Relaxed surfaces of PbSi7Mg8F48 (R-3)

Miller indices refer to the conventional cell with roughly a = 10.2 Å, c = 24.9 Å. A slab's termination, or an adsorbate's site, needn't be the most stable one. Unless it was free, the lattice is the bulk crystal's, which may come from another functional.

A (01-12) slab (96 F, 16 Mg, 2 Pb and 14 Si atoms), relaxed in r2SCAN with the first 56 atoms held:
128
Lattice="10.2405 0 0 0 10.3203 0 0 0 28.7037" pbc="T T F"
F 8.793 1.473 12.165
F 3.827 3.788 12.191
F 3.667 6.609 12.208
F 8.973 8.898 12.174
Mg 0.007 0.116 12.421
F 6.419 1.59 12.41
F 1.457 3.965 12.405
F 1.283 6.77 12.369
F 6.608 9.152 12.38
Mg 5.12 0.115 12.517
Si 2.56 2.699 12.52
Si 7.68 2.699 12.52
Mg 0 5.283 12.522
Si 2.56 7.859 12.52
Si 7.68 7.859 12.52
F 3.663 1.433 12.635
F 8.942 3.808 12.629
Mg 5.113 5.282 12.619
F 8.752 6.566 12.66
F 3.837 8.949 12.671
F 1.293 1.611 12.848
F 1.453 9.109 12.832
F 6.567 3.925 12.874
F 6.388 6.82 12.865
F 9.578 0.074 14.225
F 7.82 2.392 14.188
F 2.76 3.019 14.171
F 2.675 7.502 14.172
F 7.835 8.165 14.183
F 5.279 0.144 14.479
F 0.205 5.293 14.481
F 4.684 5.27 14.525
F 1.659 9.406 15.639
F 0.996 1.89 15.729
F 6.47 4.363 15.822
F 6.034 6.708 15.867
F 3.713 1.109 16.024
F 8.833 6.244 15.971
F 9.288 3.916 16.062
Mg 7.608 7.832 16.148
F 4.207 9.055 16.083
Pb 0 0.159 16.154
Si 5.12 0.159 16.154
F 6.033 1.583 16.225
Mg 2.632 2.807 16.161
Mg 7.615 2.814 16.151
Si 0 5.319 16.154
Si 5.12 5.319 16.154
F 0.952 6.723 16.247
Mg 2.625 7.824 16.158
F 1.407 4.394 16.337
F 6.527 9.529 16.284
F 4.207 3.93 16.442
F 3.77 6.275 16.487
F 9.244 8.748 16.58
F 8.582 1.232 16.669
F 5.278 0.116 7.249
F 9.8 0.059 7.206
F 0.21 5.279 7.269
F 6.74 3.922 7.987
F 6.409 6.951 8.006
F 3.842 3.652 8.179
F 3.481 6.527 8.186
F 0.95 1.491 8.524
Pb 5.184 5.28 8.546
F 1.345 9.434 8.491
Si 10.221 0.105 8.763
F 3.722 1.093 8.798
F 9.257 3.868 8.807
F 8.871 6.286 8.772
F 4.12 9.033 8.815
Si 5.125 0.105 8.853
Si 0.013 5.268 8.868
F 6.127 1.495 9.018
Mg 2.454 2.591 8.963
Mg 7.742 2.63 9.009
Mg 7.754 7.902 9.006
Mg 2.471 7.961 8.962
F 6.517 9.429 9.042
F 8.887 1.103 9.142
F 1.382 4.247 9.088
F 0.996 6.665 9.066
F 9.29 9.035 9.108
F 0.398 0.149 10.429
F 4.962 0.096 10.546
F 5.485 5.301 10.631
F 10.046 5.258 10.554
F 2.405 2.4 10.861
F 7.517 3.055 10.863
F 7.489 7.52 10.863
F 2.48 8.187 10.86
F 4.955 0.172 17.803
F 10.02 5.346 17.8
F 5.55 5.37 17.773
F 0.724 0.254 18.047
F 2.419 2.456 18.135
F 2.363 8.235 18.117
F 7.633 3.101 18.155
F 7.514 7.722 18.161
F 3.672 4.044 19.342
F 3.851 6.906 19.369
F 8.818 9.248 19.503
F 6.579 1.514 19.6
F 8.994 1.695 19.566
F 1.272 3.914 19.645
Mg 5.12 0.23 19.701
Mg 10.234 5.376 19.697
F 1.455 6.656 19.666
Mg 0.046 0.224 19.83
Si 2.585 2.831 19.815
Mg 5.1 5.39 19.805
F 8.982 6.851 19.848
Si 2.582 7.941 19.809
F 6.407 9.108 19.762
F 3.856 1.687 19.896
Si 7.686 2.801 19.852
Si 7.687 7.972 19.858
F 3.655 9.273 19.863
F 6.405 3.896 20.011
F 8.818 4.081 19.991
F 6.576 6.712 20.074
F 1.278 9.024 20.133
F 1.464 1.572 20.183
F 7.748 2.496 21.436
F 2.744 3.192 21.388
F 2.781 7.651 21.391
F 7.86 8.232 21.441
F 4.54 5.387 21.636

A (0001) slab (96 F, 16 Mg, 2 Pb and 14 Si atoms), relaxed in r2SCAN with the first 68 atoms held:
128
Lattice="10.2405 0 0 -5.1203 8.8686 0 0 0 32.2823" pbc="T T F"
Mg 5.12 2.956 11.449
Mg -0.007 2.877 11.503
Mg -2.625 7.436 11.503
Mg 2.632 7.424 11.503
F -1.453 3.974 12.355
F 2.405 5.623 12.355
F -0.952 8.14 12.355
F -0.437 1.307 12.585
F 5.325 1.356 12.579
F 3.632 3.579 12.579
F 6.403 3.934 12.579
F 4.207 7.837 12.585
F -3.77 8.593 12.585
F 1.268 3.556 12.905
F -2.675 5.993 12.905
F 1.407 8.189 12.905
Si 0 0 13.559
Si 5.12 0 13.559
Si -2.56 4.434 13.559
Si 2.56 4.434 13.559
F 3.713 0.68 14.212
F 7.795 2.876 14.212
F 3.853 5.313 14.212
F 8.89 0.275 14.532
F 0.913 1.032 14.532
F -1.283 4.935 14.538
F 1.488 5.29 14.538
F -0.205 7.512 14.538
F 5.557 7.562 14.532
F 6.072 0.728 14.762
F 2.715 3.246 14.762
F 6.574 4.895 14.762
Mg 2.488 1.445 15.614
Mg 7.746 1.432 15.614
Mg 5.127 5.992 15.614
Mg 0 5.912 15.669
F 4.124 1.616 16.613
F -0.913 2.198 16.58
F 6.779 2.764 16.613
F 4.458 4.489 16.613
F 3.673 6.979 16.58
F -2.76 8.56 16.58
F 0.158 4.321 16.816
F -1.457 6.571 16.816
F 1.299 6.845 16.816
F 7.54 0.066 17.084
F 1.407 2.306 17.084
F 6.414 6.497 17.084
Si 0 2.956 17.788
Pb 5.12 2.956 17.788
Si -2.56 7.39 17.788
Si 2.56 7.39 17.788
F -1.407 3.607 18.492
F 2.7 5.847 18.492
F -1.293 8.284 18.492
F -0.158 1.591 18.76
F 3.821 7.936 18.76
F -3.663 8.21 18.76
F 5.783 1.423 18.963
F 3.461 3.149 18.963
F 0.913 3.714 18.996
F 6.117 4.297 18.963
F -2.36 6.221 18.996
F 1.447 7.802 18.996
Mg 0 0 19.907
Mg -2.488 4.468 19.962
Mg 2.495 4.48 19.962
Mg -0.007 8.789 19.962
F 1.609 0.419 8.314
F 3.934 1.129 8.301
F 9.073 1.184 8.314
F 7.296 2.842 8.301
F 4.131 4.897 8.301
F 4.679 7.266 8.314
F 6.804 0.461 8.54
F 2.118 2.746 8.54
F 6.439 5.662 8.54
Pb 0 5.912 9.086
Mg 0 0 9.316
Si 2.658 1.39 9.252
Si 7.708 1.607 9.252
Si 4.995 5.872 9.252
F -1.463 2.544 10.194
F 3.649 6.33 10.194
F -2.186 8.863 10.194
F 8.413 0.178 10.352
F 1.068 1.493 10.352
F 6.523 1.913 10.416
F 3.516 2.263 10.416
F 0.611 4.329 10.383
F 5.322 4.693 10.416
F -1.677 6.175 10.383
F 1.066 7.233 10.383
F 5.879 7.197 10.352
F 3.63 1.002 20.713
F 7.558 2.643 20.713
F 4.173 5.224 20.713
F 8.742 0.606 21.049
F 1.274 0.995 21.049
F 5.345 7.268 21.049
F -0.898 4.864 21.075
F 1.357 5.659 21.075
F -0.459 7.214 21.075
F 6.403 0.553 21.377
F 2.398 3.047 21.377
F 6.56 5.269 21.377
Si 2.616 1.476 21.983
Si 7.654 1.527 21.983
Si 0 5.912 22.031
Si 5.091 5.865 21.983
F -1.206 2.381 22.582
F 3.661 6.634 22.582
F -2.456 8.722 22.582
F 3.851 1.895 22.921
F 6.674 2.388 22.921
F 4.836 4.586 22.921
F 0.475 4.629 23.035
F -1.349 6.143 23.035
F 0.874 6.966 23.035
F 7.914 0.383 23.265
F 1.496 1.823 23.265
F 5.952 6.662 23.265
Mg 0.083 2.929 23.843
Mg -2.625 7.332 23.843
Mg 2.542 7.476 23.843
F -0.395 3.001 25.588
F 2.719 7.026 25.588
F -2.324 7.71 25.588

A (11-23) slab (144 F, 24 Mg, 3 Pb and 21 Si atoms), relaxed in r2SCAN with the first 88 atoms held:
192
Lattice="10.3203 0 0 5.0807 16.9939 0 0 0 28.5525" pbc="T T F"
F 3.965 12.581 11.35
F 6.244 4.388 11.419
F 10.465 8.24 11.59
F 2.473 0.021 11.735
F 8.246 0.01 11.724
F 9.109 12.402 11.738
F 8.748 3.756 11.793
F 11.931 12.539 11.821
F 5.27 8.758 11.887
Mg 10.437 13.885 11.985
Mg 2.814 5.413 12.102
Mg 7.832 5.42 12.102
Mg 5.283 13.848 12.08
F 11.552 4.317 12.157
F 4.363 6.588 12.294
F 8.898 15.143 12.307
F 10.564 1.614 12.443
F 13.34 10.648 12.389
F 7.502 10.725 12.426
F 11.793 15.309 12.376
F 6.708 6.964 12.522
F 5.345 2.508 12.582
F 9.529 6.339 12.688
F 14.128 14.976 12.732
F 11.904 6.811 12.846
F 6.566 15.134 12.84
Si 5.319 7.666 13.172
Si 10.479 7.666 13.172
Si 7.859 16.163 13.172
Si 13.02 16.163 13.172
F 4.072 0.198 13.504
F 9.055 8.522 13.499
F 6.83 0.356 13.613
F 11.429 8.993 13.657
F 3.93 8.369 13.823
F 5.293 12.825 13.763
F 3.136 4.608 13.918
F 10.395 13.719 13.902
F 9.165 0.024 13.969
F 1.74 0.19 14.038
F 7.619 4.684 13.956
F 6.275 8.744 14.05
Mg 7.824 9.92 14.243
Mg 13.127 9.912 14.242
F 9.406 11.015 14.187
Mg 5.355 1.484 14.265
Mg 10.522 1.447 14.36
F 9.027 2.793 14.523
F 5.368 6.575 14.458
F 1.529 2.93 14.607
F 12.21 11.576 14.552
F 8.165 15.312 14.61
F 12.712 15.323 14.621
F 10.494 7.093 14.754
F 4.394 10.944 14.926
F 3.868 2.579 14.953
F 6.673 2.751 14.995
F 6.723 11.394 15.039
Si 2.779 3.797 15.362
Si 7.939 3.797 15.362
Si 5.319 12.294 15.362
Pb 10.479 12.294 15.362
F 9.205 4.844 15.73
F 14.236 13.195 15.686
F 1.689 5.016 15.772
F 6.244 13.644 15.799
F 5.384 0.502 15.971
F 4.029 4.665 16.118
F 8.246 9.266 16.104
F 12.794 9.277 16.115
F 6.85 4.802 16.201
F 8.748 13.013 16.173
F 10.509 1.02 16.267
Mg 5.356 6.147 16.365
Mg 10.523 6.11 16.46
F 11.552 13.574 16.538
Mg 7.832 14.677 16.483
Mg 13.134 14.669 16.482
F 3.818 7.405 16.687
F 14.684 15.844 16.675
F 8.259 2.911 16.769
F 2.422 2.987 16.807
F 6.713 7.571 16.756
F 10.564 10.87 16.823
F 6.708 16.22 16.902
F 5.345 11.764 16.962
F 9.529 15.595 17.068
F 11.806 7.397 17.221
F 7.421 12.229 6.473
F 12.401 12.132 6.599
F 5.247 16.053 7.276
F 10.362 16.472 7.448
F 7.263 7.88 7.544
F 3.088 7.937 7.553
F 8.75 6.046 7.93
F 11.969 6.061 7.925
Mg 13.01 13.245 7.875
Mg 7.868 13.264 7.873
F 9.478 14.283 7.902
F 5.296 9.663 8.071
F 11.826 14.712 8.149
F 4.322 14.104 8.313
F 3.994 5.795 8.418
F 6.657 14.562 8.516
Si 10.409 15.472 8.705
F 6.485 5.877 8.818
Si 2.903 6.888 8.759
Si 7.622 6.973 8.818
Si 5.24 15.499 8.782
Mg 10.371 6.333 8.925
F 9.219 8.053 9.042
F 14.114 16.319 9.16
F 11.676 7.951 9.274
F 6.221 16.778 9.342
F 5.244 3.466 9.408
F 8.978 16.147 9.362
F 10.411 4.519 9.527
F 8.184 12.349 9.532
F 12.71 12.412 9.576
F 11.357 16.557 9.617
F 9.279 1.882 9.724
F 3.825 7.834 9.807
F 6.885 8.037 9.891
Mg 5.265 9.209 9.909
Mg 2.826 0.637 9.971
Mg 7.813 0.657 9.982
F 1.814 2.282 9.984
Mg 10.42 9.252 9.992
F 3.758 10.546 10.147
F 10.444 14.411 10.067
F 2.349 6.035 10.21
F 8.399 6.223 10.266
F 6.578 10.737 10.253
F 5.23 14.877 10.372
F 8.94 10.352 10.529
F 4.35 1.633 10.617
F 11.727 10.516 10.581
F 6.714 2.093 10.682
Pb 10.477 3.041 10.951
Si 5.298 3.05 10.958
Si 7.832 11.549 11.003
Si 13.03 11.532 10.998
F 3.88 3.916 11.347
F 6.791 12.8 11.417
F 11.925 16.044 17.135
F 9.09 7.314 17.163
Si 2.779 8.399 17.588
Si 7.916 8.448 17.598
Si 5.327 16.92 17.612
Si 10.517 16.902 17.555
F 4.058 9.504 17.893
F 4.059 0.77 18.002
F 6.769 9.681 17.962
F 6.409 1.167 18.081
F 10.546 5.01 18.105
F 9.155 0.675 18.203
F 5.362 5.594 18.217
F 1.251 1.043 18.416
F 9.108 9.434 18.391
F 12.029 9.445 18.403
F 7.536 13.857 18.411
Mg 8.047 2.243 18.551
Mg 2.749 2.285 18.568
Mg 5.302 10.799 18.586
F 9.967 12.594 18.632
Mg 10.573 10.738 18.722
F 12.578 13.625 18.822
F 5.362 15.883 18.844
F 3.129 7.599 18.965
F 7.57 7.687 18.991
F 10.623 16.117 19.072
F 9.634 3.1 19.211
F 1.604 3.585 19.445
F 3.868 11.857 19.375
F 6.544 12.034 19.438
F 4.193 3.099 19.457
Mg 10.678 14.15 19.463
F 6.954 3.301 19.643
Si 10.488 4.503 19.75
F 11.912 11.548 19.923
F 9.053 5.304 19.951
Si 7.62 13.253 19.954
Pb 5.436 4.784 20.181
F 11.407 5.798 20.196
F 8.884 14.374 20.219
Si 13.082 12.756 20.333
F 14.136 13.958 20.59
F 8.487 12.111 20.666
F 6.613 13.963 20.915
F 11.752 13.649 20.997
F 10.453 3.921 21.298
F 13.433 11.974 21.702

A (10-11) slab (96 F, 16 Mg, 2 Pb and 14 Si atoms), relaxed in r2SCAN with the first 63 atoms held:
128
Lattice="10.2405 0 0 -5.1203 8.9605 0 0 0 31.1597" pbc="T T F"
Mg -0.007 3.053 11.503
Mg -2.495 7.411 11.51
Mg 2.488 7.407 11.498
F 0.913 6.522 12.245
F 2.42 0.289 12.315
F 6.578 2.11 12.446
F 8.947 1.833 12.465
F 6.072 6.839 12.456
F -0.437 4.593 12.628
F 5.325 4.571 12.583
F 3.821 2.2 12.705
F 3.713 6.336 12.683
F 1.447 2.467 12.753
F 2.36 8.897 12.834
F -1.35 6.772 12.959
Si 2.56 1.463 13.54
Si 7.68 1.463 13.54
Si 0 5.943 13.54
Si 5.12 5.943 13.54
F 1.35 5.115 14.121
F 7.88 2.989 14.246
F 3.673 0.458 14.327
F 1.299 0.726 14.376
F 6.527 5.551 14.398
F 0.437 7.294 14.453
F 4.915 7.315 14.497
F 8.783 0.816 14.634
F 6.414 1.093 14.616
F 4.168 5.048 14.625
F 2.7 2.637 14.765
F -0.913 5.364 14.835
Mg -2.488 4.479 15.582
Mg 2.495 4.475 15.57
Mg 0.007 8.833 15.578
Mg 5.12 8.91 15.635
F 6.117 3.593 16.073
F 2.445 6.275 16.471
F 0.913 3.816 16.612
F -3.632 8.049 16.595
F 4.458 1.311 16.667
F -1.268 7.733 16.681
F 0.158 1.558 16.758
F -1.407 3.376 16.88
F 3.837 8.166 16.93
F 1.453 8.39 16.895
F -2.715 5.878 17.001
F 3.461 3.971 17.157
Si 0 2.926 17.726
Pb 5.12 2.926 17.726
Si -2.56 7.406 17.726
Si 2.56 7.406 17.726
F 6.779 1.88 18.296
F 1.283 6.647 18.522
F -2.405 8.934 18.451
F 1.407 2.476 18.573
F 3.667 6.422 18.558
F -0.158 4.293 18.694
F -0.913 2.035 18.84
F 5.783 4.541 18.786
F -3.853 7.079 18.771
F -1.488 6.764 18.857
F 2.675 8.537 18.982
F 4.124 2.259 19.379
F 4.308 7.334 7.883
F 1.662 0.432 7.988
F 7.163 3.085 8.079
F -0.511 7.877 8.198
F 6.553 0.358 8.313
F 4.302 1.344 8.296
F 9.245 1.554 8.272
F -1.164 4.644 8.338
F 1.982 3.247 8.413
F 1.547 5.631 8.432
F 3.855 4.728 8.456
F 6.996 5.59 8.735
Pb 4.987 8.86 8.942
Si 5.206 0.206 9.145
Si 7.614 4.171 9.101
Mg -0.201 6.173 9.054
Mg 2.561 1.563 9.23
Si 2.524 4.561 9.305
F 3.7 0.029 10.11
F 6.348 3.942 10.222
F -3.865 7.867 10.16
F 0.796 7.899 10.152
F 5.596 1.364 10.307
F 0.841 1.603 10.295
F 3.35 3.289 10.341
F -1.637 3.523 10.291
F 1.106 4.315 10.349
F 2.926 5.781 10.388
F -1.429 6.227 10.473
F 3.654 8.558 10.547
Mg 5.149 2.975 11.411
Mg 7.747 1.327 19.898
Mg 2.458 1.423 19.918
Mg 0.038 5.863 19.854
Mg 5.127 6.017 19.852
F 1.163 0.205 20.745
F 6.072 0.707 20.793
F 7.423 3.131 20.769
F 3.94 4.861 20.898
F 1.699 5.392 20.915
F 1.662 2.828 21.005
F -3.045 5.589 21.049
F 4.69 7.494 21.032
F 9.175 0.899 21.215
F -0.888 4.433 21.171
F -0.56 7.113 21.159
F 3.802 0.544 21.293
Si 7.755 4.235 22.006
Si 5.17 8.789 22.024
Si 2.72 4.764 22.099
Si 5.219 0.266 22.201
Mg 0.228 2.976 22.239
Mg -2.063 7.169 22.311
F 1.269 8.226 22.588
F 3.417 3.474 22.704
F 6.359 4.073 22.736
F -3.807 7.832 22.679
F 0.643 1.197 22.855
F -1.63 3.063 22.882
F 3.146 6.013 22.938
F 5.411 1.588 23.015
F 1.282 4.409 22.978
F -1.912 5.426 23.099
F 4.146 8.447 23.184
F -0.972 8.437 23.281
